Relaxed crystal structures

Sb(TeO3)Cl (Pnma), relaxed in r2SCAN+D4:
{"group": "Pnma", "cell": {"a": 11.235, "b": 5.422, "c": 7.221}, "sites": [["Sb", "4c", 0.2478, 0.25, 0.0776], ["Te", "4c", 0.4282, 0.25, 0.677], ["Cl", "4c", 0.0785, 0.25, 0.3993], ["O", "4c", 0.2797, 0.25, 0.8016], ["O", "8d", 0.1254, 0.5032, 0.0087]]}

Bi(TeO3)Cl (Pnma), relaxed in r2SCAN+D4:
{"group": "Pnma", "cell": {"a": 11.198, "b": 5.549, "c": 7.118}, "sites": [["Bi", "4c", 0.2543, 0.25, 0.1005], ["Te", "4c", 0.4316, 0.25, 0.6663], ["Cl", "4c", 0.076, 0.25, 0.4027], ["O", "4c", 0.286, 0.25, 0.8005], ["O", "8d", 0.1256, 0.5066, 0.002]]}

Bi(TeO3)I (Pnma), relaxed in r2SCAN+D4:
{"group": "Pnma", "cell": {"a": 12.044, "b": 5.674, "c": 7.476}, "sites": [["Bi", "4c", 0.2512, 0.25, 0.0372], ["Te", "4c", 0.4151, 0.25, 0.6315], ["I", "4c", 0.085, 0.25, 0.403], ["O", "4c", 0.2759, 0.25, 0.7506], ["O", "8d", 0.1261, 0.5067, -0.0294]]}

TiO(TeO3) (Pnma), relaxed in r2SCAN+D4:
{"group": "Pnma", "cell": {"a": 3.821, "b": 6.605, "c": 13.308}, "sites": [["Ti", "4c", 1.0552, 0.25, 0.3386], ["Te", "4c", 0.2296, 0.25, 0.6099], ["O", "4c", 1.0438, 0.25, 0.1863], ["O", "4c", 1.0262, 0.25, 0.4809], ["O", "8d", 1.0542, 0.5464, 0.338]]}

TiO(SeO3) (Pnma), relaxed in r2SCAN+D4:
{"group": "Pnma", "cell": {"a": 3.777, "b": 6.455, "c": 13.08}, "sites": [["Ti", "4c", 0.0422, 0.25, 0.3412], ["Se", "4c", 0.1827, 0.25, 0.6083], ["O", "4c", 0.0418, 0.25, 0.1865], ["O", "4c", 0.0176, 0.25, 0.4858], ["O", "8d", 0.0574, 0.5541, 0.3415]]}

ZrO(SeO3) (Pnma), relaxed in r2SCAN+rVV10:
{"group": "Pnma", "cell": {"a": 4, "b": 6.753, "c": 13.136}, "sites": [["Zr", "4c", 0.1846, 0.25, 0.3518], ["Se", "4c", 0.094, 0.25, 0.6341], ["O", "4c", 0.1816, 0.25, 0.1857], ["O", "4c", 0.1658, 0.25, 0.507], ["O", "8d", 0.1832, 0.5604, 0.355]]}

NbAsO4 (Pnma), relaxed in r2SCAN+D4:
{"group": "Pnma", "cell": {"a": 3.894, "b": 6.51, "c": 12.943}, "sites": [["Nb", "4c", 0.1891, 0.25, 0.3578], ["As", "4c", 0.1612, 0.25, 0.64], ["O", "4c", 0.1629, 0.25, 0.1835], ["O", "4c", 0.1991, 0.25, 0.5007], ["O", "8d", 0.1397, 0.5459, 0.354]]}

ScO(IO3) (Pnma), relaxed in r2SCAN+D4:
{"group": "Pnma", "cell": {"a": 4.01, "b": 6.944, "c": 13.482}, "sites": [["Sc", "4c", 0.1729, 0.25, 0.3365], ["I", "4c", 0.1146, 0.25, 0.6298], ["O", "4c", 0.173, 0.25, 0.1852], ["O", "4c", 0.1657, 0.25, 0.4988], ["O", "8d", 0.1917, 0.5615, 0.3516]]}

Bi(SeO3)Cl (Pnma), relaxed in r2SCAN+rVV10:
{"group": "Pnma", "cell": {"a": 11.136, "b": 5.395, "c": 6.783}, "sites": [["Bi", "4c", 0.2607, 0.25, 0.1146], ["Se", "4c", 0.4124, 0.25, 0.6457], ["Cl", "4c", 0.0888, 0.25, 0.4173], ["O", "4c", 0.2838, 0.25, 0.7847], ["O", "8d", 0.1293, 0.5117, 0.9916]]}

BiSbO2F2 (Pnma), relaxed in r2SCAN+rVV10:
{"group": "Pnma", "cell": {"a": 5.253, "b": 5.231, "c": 12.489}, "sites": [["Bi", "4c", 0.5112, 0.25, 0.6346], ["Sb", "4c", 0.0211, 0.25, 0.3385], ["F", "4c", 0.506, 0.25, 0.4299], ["F", "4c", 0.9191, 0.25, 0.5853], ["O", "8d", 0.2767, 0.011, 0.2511]]}

LiUO3Cl (Imma), relaxed in r2SCAN+rVV10:
{"group": "Imma", "cell": {"a": 4.028, "b": 7.153, "c": 15.269}, "sites": [["Li", "4e", 0, 0.25, 0.0993], ["U", "4e", 0, 0.25, 0.8517], ["O", "4e", 0, 0.25, 0.7013], ["O", "8h", 0, 0.0044, 0.144], ["Cl", "4e", 0, 0.25, 0.5033]]}

CuUO3Cl (Imma), relaxed in r2SCAN+rVV10:
{"group": "Imma", "cell": {"a": 4.026, "b": 7.374, "c": 14.351}, "sites": [["Cu", "4e", 0, 0.25, 0.128], ["U", "4e", 0, 0.25, 0.8577], ["O", "4e", 0, 0.25, 0.6992], ["O", "8h", 0, 0.0025, 0.1398], ["Cl", "4e", 0, 0.25, 0.4943]]}

LiUO3F (Pnma), relaxed in r2SCAN+D4:
{"group": "Pnma", "cell": {"a": 4.272, "b": 6.846, "c": 14.01}, "sites": [["U", "4c", 0.2412, 0.25, 0.3546], ["Li", "4c", 0.5461, 0.25, 0.6149], ["F", "4c", 0.3029, 0.25, 0.5114], ["O", "4c", 0.239, 0.25, 0.1908], ["O", "8d", 0.2407, 0.5165, 0.3564]]}

FrUO3F (Imma), relaxed in r2SCAN+D4:
{"group": "Imma", "cell": {"a": 4.364, "b": 7.916, "c": 15.896}, "sites": [["Fr", "4e", 0, 0.25, 0.1157], ["U", "4e", 0, 0.25, 0.6594], ["O", "4e", 0, 0.25, 0.8037], ["O", "8h", 0, 0.0197, 0.6576], ["F", "4e", 0, 0.25, 0.521]]}

LiUO3Br (Imma), relaxed in r2SCAN+D4:
{"group": "Imma", "cell": {"a": 4.09, "b": 7.202, "c": 15.765}, "sites": [["Li", "4e", 0, 0.25, 0.1064], ["U", "4e", 0, 0.25, 0.8473], ["O", "4e", 0, 0.25, 0.7024], ["O", "8h", 0, 0.0028, 0.1484], ["Br", "4e", 0, 0.25, 0.5034]]}

LiUO3Cl (Imma), relaxed in r2SCAN+D4:
{"group": "Imma", "cell": {"a": 4.034, "b": 7.15, "c": 15.339}, "sites": [["Li", "4e", 0, 0.25, 0.0989], ["U", "4e", 0, 0.25, 0.8513], ["O", "4e", 0, 0.25, 0.7014], ["O", "8h", 0, 0.0044, 0.1439], ["Cl", "4e", 0, 0.25, 0.5039]]}
